Relaxed crystal structures

Bi(SO4)F (C2/m), relaxed in r2SCAN:
{"group": "C2/m", "cell": {"a": 9.209, "b": 7.071, "c": 6.586, "beta": 106.52}, "sites": [["Bi", "4i", 0.2072, 0, 0.1424], ["S", "4i", 0.3479, 0, 0.7253], ["O", "4i", 0.2408, 0, 0.5124], ["O", "4i", 0.4957, 0, 0.2784], ["O", "8j", 0.1849, 0.3339, 0.1517], ["F", "4i", 0.0233, 0, 0.8226]]}

LuBi2O4Br (P4/mmm), relaxed in r2SCAN:
{"group": "P4/mmm", "cell": {"a": 3.848, "c": 9.24}, "sites": [["Lu", "1a", 0, 0, 0], ["Bi", "2h", 0.5, 0.5, 0.2662], ["O", "4i", 0, 0.5, 0.1453], ["Br", "1b", 0, 0, 0.5]]}

KBaBiO4 (I4mm), relaxed in r2SCAN:
{"group": "I4mm", "cell": {"a": 4.254, "c": 13.274}, "sites": [["K", "2a", 0, 0, 0], ["Ba", "2a", 0, 0, 0.2975], ["Bi", "2a", 0, 0, 0.643], ["O", "2a", 0, 0, 0.4907], ["O", "2a", 0, 0, 0.7991], ["O", "4b", 0, 0.5, 0.1553]]}

KBaBiO4 (P4/nmm), relaxed in r2SCAN:
{"group": "P4/nmm", "origin": 2, "cell": {"a": 4.26, "c": 13.423}, "sites": [["K", "2c", 0.25, 0.25, 0.9066], ["Ba", "2c", 0.25, 0.25, 0.6043], ["Bi", "2c", 0.25, 0.25, 0.2482], ["O", "2c", 0.25, 0.25, 0.1002], ["O", "2c", 0.25, 0.25, 0.4063], ["O", "4f", 0.75, 0.25, 0.2655]]}
